Relaxed structures from a DFT study of interstitial H in amorphous In-Ga-Zn oxide (In:Ga:Zn = 2:3:1)

They can include metastable forms and reference structures, such as a clean host or a free molecule. Learned potentials proposed many of the starting structures, and made any amorphous part.

A periodic cell (Ga36HIn24O102Zn12, charge +1), relaxed in r2SCAN:
175
Lattice="12.9819 0 0 0 12.9819 0 0 0 12.9819" pbc="T T T"
O 0.388 9.49 0.188
Ga 8.614 4.752 0.318
Ga 2.861 3.226 0.526
O 2.26 12.047 0.607
O 7.093 3.794 0.794
O 3.619 9.023 0.769
O 7.047 10.829 0.885
O 6.596 7.916 1.035
Ga 8.857 10.578 0.979
In 1.092 0.805 1.082
O 12.819 2.534 1.063
O 1.772 4.657 1.186
Ga 0.379 6.083 1.234
O 11.772 7.155 1.158
In 11.441 9.201 1.245
O 4.323 4.187 1.305
O 10.094 4.209 1.28
In 6.789 12.893 1.285
Ga 3.262 5.792 1.387
O 9.324 8.809 1.405
In 3.91 11.034 1.461
Zn 1.753 9.027 1.555
Ga 5.014 8.311 1.839
O 10.359 1.087 1.922
O 2.8 1.883 1.908
O 1.683 7.178 2.014
Ga 5.877 3.915 2.198
O 4.89 12.678 2.174
Ga 7.994 7.837 2.251
Ga 9.847 2.791 2.433
O 8.475 6.072 2.535
O 4.343 6.765 2.506
Ga 12.777 3.39 2.639
In 10.61 6.147 2.587
O 9.731 11.157 2.589
O 12.539 5.204 2.685
Ga 4.183 1.211 2.917
O 5.063 9.795 2.906
O 12.637 9.875 2.936
O 7.961 0.346 3.028
O 5.71 2.255 3.067
O 2.486 10.333 3.05
O 0.808 12.963 3.088
Ga 9.767 12.868 3.182
O 8.331 3.106 3.469
Ga 0.908 11.166 3.484
O 6.162 5.002 3.626
O 11.218 3.036 3.687
O 7.922 8.758 3.846
Zn 1.599 7.107 3.934
O 10.764 7.936 3.908
O 0.953 2.86 3.978
Ga 7.155 1.626 4.104
Ga 7.981 4.878 4.115
Zn 9.439 9.916 4.063
O 2.466 5.432 4.317
Ga 1.523 1.161 4.352
Ga 3.984 9.785 4.395
In 4.468 6.174 4.513
O 3.361 1.019 4.575
O 9.841 5.4 4.609
Ga 12.123 9.039 4.578
O 10.598 0.074 4.826
O 3.281 8.102 4.803
O 6.006 0.209 4.854
Ga 11.098 4.16 5.149
Ga 1.343 4.279 5.125
O 0.428 7.924 5.259
O 0.617 10.932 5.313
O 6.1 7.284 5.406
O 10.905 10.204 5.409
Zn 9.924 7.183 5.506
Ga 7.146 8.806 5.539
O 5.665 10.077 5.529
O 12.663 4.956 5.685
Ga 6.651 11.732 5.739
Zn 12.048 12.057 5.739
O 8.177 10.728 5.752
O 0.852 0.465 5.928
O 7.788 1.872 5.883
O 7.513 4.675 5.994
O 3.159 10.607 6.003
In 9.714 1.277 6.244
In 4.715 0.969 6.332
O 4.648 5.273 6.424
O 2.073 3.416 6.545
In 2.086 8.598 6.458
Ga 1.889 11.94 6.478
O 10.436 3.192 6.56
Ga 6.368 5.963 6.631
O 8.533 8.028 6.606
Ga 7.253 3.173 7.133
In 9.768 10.74 7.142
O 10.882 7.189 7.25
O 5.81 12.236 7.349
O 3.049 0.35 7.406
O 1.824 6.438 7.365
In 12.729 6.375 7.372
O 5.512 2.509 7.484
In 4.75 10.256 7.516
O 9.464 12.787 7.644
In 1.397 1.831 7.69
O 12.288 1.533 7.817
In 3.175 4.829 7.752
O 11.751 11.43 7.836
O 3.68 8.482 8.017
O 0.713 8.831 8.047
Ga 11.389 3.129 8.154
O 6.637 6.337 8.349
Ga 9.396 7.689 8.254
O 6.4 9.22 8.303
O 1.484 11.568 8.254
O 12.296 4.622 8.573
O 8.066 3.571 8.688
Ga 0.114 10.438 8.689
O 9.509 9.53 8.883
In 11.073 0.187 8.976
O 2.884 3.256 9.063
In 2.175 7.565 9.219
O 4.125 11.246 9.237
O 10.365 2.174 9.322
Zn 4.735 2.566 9.301
In 5.36 7.65 9.317
Zn 5.714 12.539 9.313
Ga 2.73 12.695 9.277
O 3.733 6.109 9.618
Zn 7.579 9.851 9.594
O 1.525 1.132 9.672
O 9.116 6.636 9.739
O 0.288 6.773 9.8
In 7.441 5.152 9.864
O 4.379 0.775 10.085
Ga 12.701 5.09 10.359
O 7.053 11.638 10.37
O 5.64 3.861 10.518
O 12.566 10.287 10.49
O 10.066 12.218 10.609
O 7.807 1.475 10.745
Ga 9.291 2.622 10.69
Ga 2.013 2.687 10.718
Ga 3.671 10.396 10.834
O 2.281 8.885 10.915
O 2.378 11.799 10.944
O 5.021 9.046 10.961
In 10.256 10.035 10.959
O 0.407 3.557 11.066
O 6.117 6.441 11.055
Ga 8.304 12.748 11.101
Ga 4.392 5.21 11.2
Ga 10.119 6.562 11.345
O 11.203 5.082 11.42
In 0.143 8.246 11.409
O 11.036 8.158 11.445
O 8.074 9.325 11.43
O 8.379 4.022 11.497
O 3.26 3.792 11.722
In 6.561 2.707 11.999
Zn 6.415 10.398 12.036
O 10.446 2.074 12.055
Zn 3.75 8.069 12.082
In 0.763 11.302 12.123
In 3.816 0.257 12.157
H 1.697 6.167 12.246
Zn 7.279 7.599 12.17
O 4.643 11.284 12.308
O 2.254 1.659 12.375
Zn 11.933 3.237 12.412
O 0.758 6.414 12.373
O 3.629 6.294 12.576
O 8.815 6.449 12.648
O 5.639 1.13 12.924
O 8.56 12.733 12.949
O 12.622 12.824 12.862
In 10.632 0.206 12.956
O 10.498 10.742 12.98

A periodic cell (Ga36HIn24O102Zn12, charge +1), relaxed in HSE06:
175
Lattice="12.9819 0 0 0 12.9819 0 0 0 12.9819" pbc="T T T"
O 0.382 9.495 0.182
Ga 8.621 4.737 0.287
Ga 2.863 3.233 0.531
O 2.254 12.039 0.603
O 7.091 3.798 0.771
O 3.628 9.034 0.773
O 7.058 10.843 0.865
Ga 8.863 10.583 0.977
In 1.113 0.797 1.074
O 12.848 2.524 1.065
O 6.597 7.924 1.056
O 1.783 4.673 1.183
Ga 0.382 6.102 1.248
O 11.771 7.172 1.187
In 11.443 9.207 1.249
O 4.326 4.186 1.314
O 10.071 4.214 1.285
In 6.788 12.886 1.274
Ga 3.277 5.792 1.378
O 9.328 8.822 1.426
Zn 1.757 9.029 1.544
In 3.896 11.042 1.467
Ga 5.011 8.319 1.849
O 10.348 1.101 1.921
O 2.804 1.885 1.903
O 1.675 7.19 2.029
Ga 5.886 3.911 2.188
O 4.886 12.686 2.154
Ga 7.998 7.85 2.265
Ga 9.842 2.804 2.436
O 4.33 6.777 2.513
Ga 12.783 3.385 2.635
O 8.49 6.1 2.575
In 10.61 6.152 2.596
O 9.71 11.174 2.591
O 12.524 5.192 2.659
Ga 4.184 1.215 2.909
O 5.037 9.805 2.913
O 12.606 9.899 2.944
O 7.95 0.363 3.002
O 2.47 10.332 3.046
O 5.707 2.258 3.067
O 0.829 12.967 3.082
Ga 9.752 12.882 3.172
O 8.323 3.112 3.46
Ga 0.899 11.171 3.481
O 6.162 5.005 3.608
O 11.224 3.036 3.675
Zn 1.621 7.115 3.947
O 10.764 7.923 3.927
O 7.912 8.773 3.855
O 0.958 2.864 3.978
Ga 7.147 1.624 4.093
Ga 7.977 4.881 4.111
Zn 9.425 9.935 4.069
Ga 1.532 1.164 4.348
O 2.469 5.433 4.343
Ga 3.971 9.779 4.405
In 4.471 6.163 4.509
O 3.37 1.029 4.568
O 9.846 5.376 4.619
Ga 12.111 9.038 4.575
O 10.575 0.082 4.818
O 3.283 8.101 4.823
O 6.023 0.195 4.866
Ga 11.104 4.144 5.144
Ga 1.343 4.274 5.131
O 0.439 7.958 5.252
O 0.611 10.969 5.307
O 6.093 7.276 5.403
O 10.898 10.203 5.415
Zn 9.926 7.159 5.517
Ga 7.143 8.791 5.544
O 5.658 10.061 5.542
O 12.661 4.955 5.677
Ga 6.641 11.708 5.749
Zn 12.024 12.05 5.732
O 8.169 10.712 5.78
O 0.866 0.489 5.929
O 7.788 1.889 5.861
O 7.489 4.68 5.98
O 3.147 10.602 6.009
In 9.687 1.27 6.234
In 4.716 0.945 6.323
O 4.634 5.276 6.424
O 10.482 3.143 6.547
In 2.082 8.592 6.469
Ga 1.879 11.945 6.479
O 2.038 3.433 6.578
Ga 6.353 5.965 6.635
O 8.522 7.994 6.612
Ga 7.226 3.177 7.11
In 9.77 10.733 7.147
O 10.897 7.191 7.256
O 5.797 12.214 7.346
O 3.055 0.343 7.397
In 12.72 6.341 7.373
O 1.802 6.44 7.382
O 5.505 2.483 7.458
In 4.738 10.24 7.521
O 9.471 12.779 7.619
In 1.408 1.817 7.686
In 3.165 4.846 7.75
O 11.739 11.422 7.846
O 12.317 1.52 7.889
O 3.669 8.477 8.02
O 0.737 8.854 8.062
Ga 11.395 3.104 8.161
Ga 9.406 7.684 8.25
O 6.376 9.216 8.326
O 1.464 11.602 8.255
O 6.599 6.325 8.355
O 12.268 4.618 8.577
O 8.023 3.579 8.662
Ga 0.117 10.451 8.697
O 9.504 9.524 8.874
In 11.051 0.178 8.966
O 2.923 3.294 9.071
In 2.169 7.575 9.223
O 4.111 11.238 9.234
O 10.326 2.162 9.295
Zn 4.75 2.565 9.286
In 5.351 7.648 9.33
Zn 5.712 12.516 9.31
Ga 2.736 12.695 9.276
O 3.727 6.13 9.628
Zn 7.582 9.85 9.594
O 1.58 1.161 9.663
O 9.113 6.623 9.722
In 7.433 5.145 9.85
O 0.3 6.772 9.813
O 4.396 0.768 10.083
Ga 12.699 5.094 10.352
O 7.06 11.64 10.377
O 5.645 3.855 10.533
O 12.571 10.287 10.495
O 10.061 12.194 10.586
Ga 9.314 2.606 10.706
Ga 2.045 2.705 10.712
O 7.834 1.468 10.775
Ga 3.663 10.398 10.836
O 2.277 8.885 10.918
O 2.369 11.798 10.942
O 0.433 3.572 11.05
O 6.122 6.436 11.048
O 5.011 9.05 10.966
In 10.252 10.024 10.964
Ga 8.318 12.736 11.109
Ga 4.395 5.213 11.195
Ga 10.116 6.557 11.326
O 11.209 5.088 11.412
O 11.036 8.15 11.412
In 0.137 8.252 11.407
O 8.078 9.322 11.427
O 8.392 4.011 11.478
O 3.269 3.8 11.733
O 10.498 2.056 12.033
In 6.57 2.7 11.99
Zn 6.407 10.402 12.028
In 3.831 0.261 12.142
Zn 3.736 8.074 12.087
In 0.761 11.302 12.124
Zn 7.279 7.591 12.181
H 1.686 6.185 12.262
O 4.628 11.292 12.307
O 2.281 1.659 12.374
Zn 11.989 3.212 12.395
O 0.757 6.442 12.394
O 3.646 6.297 12.579
O 8.818 6.437 12.634
O 5.662 1.119 12.907
O 12.624 12.813 12.879
In 10.645 0.215 12.974
O 10.501 10.723 12.977
O 8.59 12.725 12.951

A periodic cell (Ga36HIn24O102Zn12, charge -1), relaxed in r2SCAN:
175
Lattice="12.9819 0 0 0 12.9819 0 0 0 12.9819" pbc="T T T"
O 8.615 12.718 0.017
In 10.678 0.254 0.099
O 0.376 9.465 0.175
Ga 2.994 3.12 0.522
H 12.263 4.729 0.484
Ga 8.604 4.873 0.534
O 2.275 12.002 0.6
Ga 0.174 6.044 0.747
O 3.57 8.985 0.739
O 7.056 3.879 0.83
O 7.034 10.863 0.885
O 6.569 7.914 1.025
Ga 8.853 10.633 0.955
In 1.135 0.733 1.125
O 1.765 4.441 1.229
O 11.709 7.179 1.196
In 11.409 9.221 1.221
O 12.856 2.39 1.289
Ga 3.157 5.773 1.347
In 6.795 12.916 1.318
O 4.289 4.178 1.388
O 9.288 8.854 1.363
O 10.088 4.226 1.502
In 3.904 10.985 1.452
Zn 1.732 8.887 1.568
O 1.539 6.973 1.758
Ga 4.961 8.248 1.799
O 2.838 1.83 1.946
O 10.38 1.091 2.041
Ga 5.861 3.915 2.248
Ga 7.997 7.855 2.214
O 4.883 12.642 2.181
Ga 0.475 3.678 2.399
O 8.456 6.07 2.444
O 4.204 6.764 2.503
In 10.648 6.091 2.635
O 9.717 11.145 2.59
Ga 9.953 2.79 2.655
O 5.064 9.751 2.868
O 12.591 9.902 2.918
Ga 4.21 1.164 2.981
O 12.601 5.213 2.992
O 2.471 10.238 3.015
O 7.96 0.325 3.068
O 5.714 2.236 3.091
O 0.878 12.903 3.124
Ga 9.769 12.834 3.241
O 8.237 3.14 3.4
Ga 0.932 11.103 3.497
O 6.116 5.056 3.634
Zn 0.942 6.634 3.65
O 7.919 8.724 3.846
O 10.729 7.902 3.88
O 0.933 2.875 4.021
Ga 7.197 1.647 4.138
Ga 7.928 4.872 4.114
Zn 9.37 9.976 4.117
O 10.873 2.753 4.274
O 2.312 5.425 4.315
Ga 1.508 1.167 4.36
Ga 4.026 9.794 4.387
In 4.31 6.208 4.506
Ga 12.071 9.022 4.529
O 3.351 1.019 4.617
O 9.77 5.43 4.613
O 6.01 0.248 4.881
O 3.41 8.143 4.868
O 10.639 12.907 4.856
O 0.412 7.882 5.04
Ga 1.255 4.27 5.234
Ga 11.013 4.245 5.321
O 0.67 10.886 5.332
O 6.057 7.193 5.406
O 10.898 10.138 5.442
Zn 9.897 7.225 5.505
Ga 7.083 8.7 5.505
O 5.743 10.066 5.52
O 8.254 10.867 5.682
Ga 6.682 11.758 5.734
O 12.609 4.992 5.816
Zn 12.102 11.998 5.753
O 0.855 0.448 5.939
O 7.965 1.857 5.859
O 3.259 10.714 5.936
O 7.468 4.608 5.985
In 10.034 1.503 6.065
In 2.018 8.463 6.306
In 4.722 0.978 6.365
O 4.52 5.191 6.361
Ga 1.941 11.941 6.464
O 2.037 3.409 6.612
Ga 6.248 5.826 6.601
O 8.491 8.064 6.583
O 10.333 3.457 6.856
Ga 7.395 3.097 7.146
In 9.767 10.928 7.116
O 1.793 6.45 7.326
O 10.823 7.16 7.265
O 5.823 12.211 7.345
O 3.05 0.392 7.428
O 9.545 0.017 7.534
O 5.625 2.453 7.511
In 12.669 6.331 7.549
In 4.739 10.229 7.487
O 12.184 1.626 7.702
In 1.319 1.816 7.692
In 3.12 4.849 7.812
O 11.765 11.498 7.829
O 0.735 8.909 7.907
O 3.681 8.464 7.982
Ga 9.357 7.786 8.227
O 1.502 11.608 8.243
Ga 11.419 3.249 8.332
O 6.472 6.208 8.324
O 6.391 9.214 8.328
Ga 0.126 10.473 8.635
O 8.101 3.56 8.727
O 12.593 4.552 8.712
O 9.486 9.635 8.831
In 11.038 0.284 8.953
O 2.953 3.258 9.11
In 2.143 7.631 9.164
O 4.133 11.241 9.22
Zn 4.801 2.581 9.302
In 5.341 7.637 9.312
Zn 5.717 12.525 9.296
Ga 2.737 12.725 9.277
O 10.562 2.251 9.59
O 0.188 6.917 9.616
Zn 7.565 9.901 9.595
O 1.498 1.16 9.671
O 3.67 6.129 9.658
O 8.967 6.779 9.715
In 7.448 5.142 9.854
O 4.392 0.774 10.076
O 12.579 10.305 10.442
O 7.08 11.712 10.385
O 5.675 3.864 10.543
Ga 12.833 5.244 10.576
O 10.067 12.242 10.569
Ga 2.033 2.712 10.734
Ga 3.676 10.387 10.813
O 7.984 1.563 10.888
Ga 9.474 2.752 10.935
O 2.256 8.944 10.871
In 10.247 10.092 10.93
O 2.397 11.821 10.939
O 6.135 6.447 11.022
O 4.975 9.01 10.974
O 11.069 5.118 11.108
Ga 8.349 12.798 11.139
O 0.463 3.584 11.168
Ga 4.409 5.215 11.217
Ga 10.052 6.599 11.272
In 0.092 8.281 11.339
O 10.97 8.207 11.411
O 8.046 9.363 11.427
O 8.409 4.101 11.604
O 3.327 3.763 11.757
In 6.647 2.766 12.041
O 0.678 6.401 12.005
Zn 3.596 8.009 12.037
Zn 6.41 10.39 12.044
In 3.869 0.244 12.142
In 0.784 11.276 12.117
Zn 7.263 7.599 12.155
O 10.559 2.168 12.309
O 4.652 11.27 12.301
O 2.302 1.621 12.385
Zn 12.136 3.228 12.601
O 3.811 6.28 12.652
O 8.828 6.496 12.663
O 5.683 1.153 12.923
O 12.649 12.802 12.874
O 10.511 10.772 12.965

A periodic cell (Ga36HIn24O102Zn12, charge -1), relaxed in HSE06:
175
Lattice="12.9819 0 0 0 12.9819 0 0 0 12.9819" pbc="T T T"
O 8.655 12.709 0.016
In 10.694 0.283 0.118
O 0.369 9.463 0.162
Ga 3.001 3.123 0.531
H 12.274 4.734 0.523
Ga 8.611 4.869 0.52
O 2.252 11.982 0.602
Ga 0.167 6.068 0.747
O 3.582 8.993 0.745
O 7.062 3.881 0.824
Ga 8.866 10.638 0.948
O 7.051 10.878 0.861
O 6.569 7.921 1.046
In 1.153 0.728 1.116
O 1.782 4.442 1.243
O 11.706 7.187 1.221
In 11.412 9.222 1.217
O 12.892 2.388 1.282
Ga 3.167 5.775 1.34
In 6.796 12.907 1.308
O 4.298 4.181 1.388
O 9.295 8.865 1.381
O 10.077 4.235 1.508
Zn 1.736 8.887 1.55
In 3.885 10.994 1.453
O 1.537 6.972 1.754
Ga 4.961 8.259 1.816
O 2.847 1.825 1.942
O 10.373 1.111 2.041
Ga 5.869 3.915 2.244
Ga 8.006 7.861 2.222
O 4.881 12.646 2.159
Ga 0.484 3.685 2.397
O 8.469 6.083 2.463
O 4.193 6.775 2.51
In 10.648 6.089 2.648
O 9.7 11.163 2.587
Ga 9.937 2.804 2.66
O 5.037 9.766 2.877
O 12.566 9.922 2.915
O 7.955 0.345 3.042
Ga 4.215 1.162 2.974
O 12.593 5.205 3.004
O 2.454 10.235 3.007
O 5.709 2.24 3.095
O 0.896 12.908 3.115
Ga 9.761 12.848 3.229
O 8.225 3.145 3.399
Ga 0.923 11.108 3.487
O 6.115 5.06 3.624
Zn 0.938 6.624 3.646
O 10.733 7.884 3.897
O 7.915 8.73 3.851
O 0.947 2.883 4.02
Ga 7.185 1.643 4.128
Ga 7.921 4.874 4.115
Zn 9.354 9.998 4.119
O 10.855 2.752 4.271
Ga 1.519 1.171 4.35
O 2.305 5.436 4.35
Ga 4.005 9.801 4.396
In 4.304 6.211 4.507
Ga 12.062 9.025 4.516
O 3.362 1.028 4.61
O 9.766 5.415 4.627
O 10.635 12.922 4.84
O 6.021 0.231 4.885
O 3.414 8.15 4.894
O 0.422 7.909 5.012
Ga 1.246 4.266 5.246
Ga 11.01 4.229 5.326
O 0.67 10.916 5.32
O 6.053 7.178 5.401
O 10.896 10.14 5.439
Zn 9.901 7.209 5.517
Ga 7.078 8.679 5.501
O 5.75 10.047 5.535
O 8.262 10.879 5.691
Ga 6.675 11.735 5.74
O 7.95 1.865 5.843
O 12.599 4.986 5.827
Zn 12.087 11.994 5.75
O 0.872 0.466 5.932
O 3.281 10.754 5.923
In 9.996 1.491 6.045
O 7.444 4.607 5.979
In 2.004 8.409 6.312
In 4.725 0.95 6.356
O 4.502 5.206 6.364
Ga 1.938 11.944 6.457
O 2 3.423 6.649
Ga 6.233 5.825 6.606
O 8.483 8.049 6.585
O 10.363 3.403 6.852
Ga 7.365 3.096 7.132
In 9.77 10.912 7.115
O 1.769 6.444 7.343
O 10.833 7.165 7.276
O 5.818 12.194 7.343
O 3.058 0.39 7.423
O 9.558 0.003 7.505
O 5.613 2.43 7.489
In 4.725 10.216 7.485
In 12.651 6.298 7.575
In 1.332 1.792 7.687
O 12.222 1.599 7.772
In 3.112 4.86 7.811
O 11.755 11.484 7.831
O 0.766 8.928 7.913
O 3.672 8.457 7.978
Ga 9.357 7.779 8.225
O 1.486 11.639 8.235
Ga 11.427 3.213 8.345
O 6.449 6.206 8.328
O 6.364 9.216 8.35
Ga 0.133 10.482 8.634
O 8.058 3.567 8.708
O 12.549 4.552 8.734
O 9.476 9.627 8.819
In 11.017 0.27 8.941
O 2.995 3.304 9.128
In 2.143 7.642 9.167
O 4.119 11.234 9.214
Zn 4.816 2.58 9.295
In 5.335 7.638 9.32
Zn 5.718 12.503 9.29
Ga 2.744 12.724 9.276
O 10.523 2.23 9.575
O 0.202 6.913 9.616
Zn 7.565 9.903 9.591
O 1.555 1.189 9.665
O 3.667 6.15 9.665
O 8.968 6.758 9.701
In 7.436 5.14 9.845
O 4.412 0.765 10.072
O 12.591 10.304 10.439
O 7.084 11.715 10.395
O 10.055 12.211 10.535
O 5.681 3.859 10.564
Ga 12.83 5.253 10.588
Ga 2.062 2.73 10.732
Ga 3.665 10.39 10.813
O 8.003 1.556 10.921
Ga 9.485 2.744 10.949
O 2.26 8.938 10.87
In 10.235 10.081 10.932
O 2.387 11.819 10.936
O 6.135 6.449 11.014
O 4.971 9.021 10.976
O 11.077 5.126 11.129
Ga 8.364 12.788 11.145
O 0.49 3.601 11.163
Ga 4.406 5.216 11.212
Ga 10.046 6.596 11.26
In 0.084 8.292 11.324
O 10.969 8.202 11.368
O 8.047 9.36 11.42
O 8.417 4.096 11.597
O 3.336 3.766 11.77
In 6.66 2.766 12.043
O 0.652 6.423 12.007
Zn 3.607 8.015 12.042
Zn 6.402 10.4 12.034
In 3.895 0.253 12.121
In 0.778 11.278 12.117
Zn 7.259 7.595 12.165
O 10.599 2.168 12.294
O 4.634 11.281 12.3
O 2.337 1.616 12.387
Zn 12.179 3.225 12.597
O 3.812 6.28 12.648
O 8.827 6.491 12.655
O 5.711 1.146 12.913
O 12.646 12.794 12.886
O 10.516 10.744 12.956

A periodic cell (Ga36In24O102Zn12), relaxed in r2SCAN:
174
Lattice="12.9819 0 0 0 12.9819 0 0 0 12.9819" pbc="T T T"
O 8.556 12.69 -0.001
In 10.629 0.185 0.069
O 0.339 9.487 0.207
Ga 8.647 4.743 0.409
Ga 3.002 3.131 0.482
O 2.234 11.977 0.61
O 3.594 9.006 0.747
O 7.075 3.825 0.794
O 6.979 10.844 0.891
O 6.569 7.899 1.036
Ga 8.794 10.6 0.952
In 1.11 0.74 1.079
O 12.852 2.45 1.125
Ga 0.223 6.223 1.054
O 1.795 4.494 1.179
O 11.657 7.259 1.22
Ga 3.226 5.76 1.343
In 11.368 9.294 1.298
In 6.77 12.911 1.315
O 4.325 4.156 1.357
O 10.107 4.21 1.44
O 9.253 8.835 1.367
Zn 1.739 9.02 1.53
In 3.909 11.005 1.458
Ga 4.972 8.262 1.813
O 2.791 1.871 1.934
O 1.658 7.115 1.873
O 10.398 1.074 2.007
Ga 5.902 3.89 2.224
O 4.859 12.664 2.182
Ga 0.538 3.639 2.306
Ga 7.972 7.844 2.252
O 12.568 5.192 2.533
O 8.444 6.079 2.537
O 4.261 6.747 2.509
Ga 9.972 2.783 2.619
In 10.6 6.117 2.622
O 9.717 11.116 2.575
O 5.041 9.75 2.892
O 7.964 0.312 3.047
Ga 4.183 1.199 2.952
O 12.591 9.93 2.956
O 2.463 10.286 3.043
O 5.725 2.216 3.064
O 0.856 12.955 3.1
Ga 9.771 12.819 3.204
O 8.255 3.135 3.377
Ga 0.915 11.162 3.502
O 6.129 5.004 3.641
Zn 1.589 7.107 3.825
O 10.732 7.929 3.909
O 7.897 8.746 3.861
O 0.912 2.919 3.968
Ga 7.206 1.636 4.118
Ga 7.961 4.87 4.109
Zn 9.4 9.927 4.108
O 10.896 2.745 4.237
Ga 1.498 1.208 4.346
O 2.389 5.411 4.267
Ga 3.984 9.754 4.394
In 4.417 6.141 4.504
O 3.346 1.059 4.599
O 9.826 5.416 4.607
Ga 12.091 9.025 4.566
O 3.274 8.074 4.789
O 10.615 12.894 4.83
O 6.024 0.233 4.876
O 0.465 7.964 5.137
Ga 1.259 4.325 5.176
Ga 11.034 4.214 5.318
O 0.643 10.943 5.333
O 6.053 7.238 5.428
Zn 9.925 7.193 5.529
Ga 7.114 8.747 5.549
O 5.673 10.057 5.522
O 10.888 10.144 5.459
O 12.615 5.034 5.745
Ga 6.655 11.731 5.732
O 7.962 1.867 5.839
O 8.179 10.734 5.752
Zn 12.047 11.981 5.762
O 0.863 0.491 5.925
In 10.02 1.482 6.04
O 7.51 4.632 5.99
O 3.17 10.605 5.988
In 4.725 0.98 6.345
O 4.582 5.202 6.393
In 2.054 8.561 6.427
Ga 1.907 11.954 6.468
O 2.01 3.449 6.572
Ga 6.312 5.871 6.616
O 8.496 7.982 6.609
O 10.345 3.422 6.838
Ga 7.402 3.101 7.136
In 9.744 10.875 7.141
O 10.869 7.167 7.283
O 5.803 12.206 7.342
O 3.051 0.366 7.405
O 1.797 6.457 7.365
O 5.63 2.455 7.489
In 4.741 10.234 7.507
O 9.547 12.961 7.5
In 12.694 6.32 7.578
O 12.205 1.61 7.711
In 1.339 1.834 7.669
In 3.131 4.852 7.784
O 11.747 11.458 7.851
O 3.67 8.468 8.004
O 0.716 8.869 8.019
O 1.472 11.6 8.245
Ga 11.419 3.217 8.322
O 6.542 6.24 8.338
Ga 9.382 7.727 8.251
O 6.393 9.199 8.309
O 8.122 3.525 8.732
Ga 0.11 10.457 8.687
O 12.494 4.581 8.766
O 9.479 9.58 8.85
In 11.036 0.244 8.934
O 2.937 3.248 9.068
In 2.16 7.607 9.226
O 4.113 11.236 9.228
Zn 4.794 2.576 9.271
In 5.359 7.629 9.318
Zn 5.708 12.522 9.294
Ga 2.723 12.711 9.263
O 1.502 1.155 9.65
O 10.564 2.203 9.57
O 3.704 6.122 9.647
Zn 7.564 9.858 9.599
O 9.057 6.673 9.73
In 7.463 5.128 9.849
O 0.262 6.839 9.757
O 4.384 0.775 10.058
O 7.042 11.652 10.377
O 5.675 3.858 10.509
O 12.558 10.284 10.486
O 10.032 12.205 10.554
Ga 2.047 2.688 10.71
Ga 12.831 5.209 10.671
O 7.868 1.486 10.807
Ga 9.354 2.645 10.815
Ga 3.653 10.382 10.823
O 2.246 8.917 10.933
In 10.248 10.05 10.935
O 2.376 11.817 10.934
O 6.149 6.436 11.029
O 4.975 9.016 10.961
Ga 8.31 12.741 11.121
O 0.467 3.541 11.178
Ga 4.431 5.213 11.202
Ga 10.09 6.538 11.327
O 11.119 5.03 11.354
In 0.091 8.218 11.444
O 10.976 8.158 11.387
O 8.042 9.328 11.438
O 8.39 4.035 11.55
O 3.337 3.756 11.717
In 6.59 2.726 12.01
Zn 6.386 10.363 12.036
In 3.859 0.229 12.114
Zn 3.653 8.017 12.062
In 0.754 11.274 12.102
O 10.412 2.083 12.248
O 0.533 6.316 12.243
Zn 7.285 7.568 12.184
O 4.628 11.263 12.3
O 2.313 1.615 12.368
Zn 12.025 3.068 12.418
O 3.81 6.272 12.635
O 8.827 6.43 12.68
O 12.62 12.818 12.83
O 5.641 1.144 12.928
O 10.468 10.769 12.967
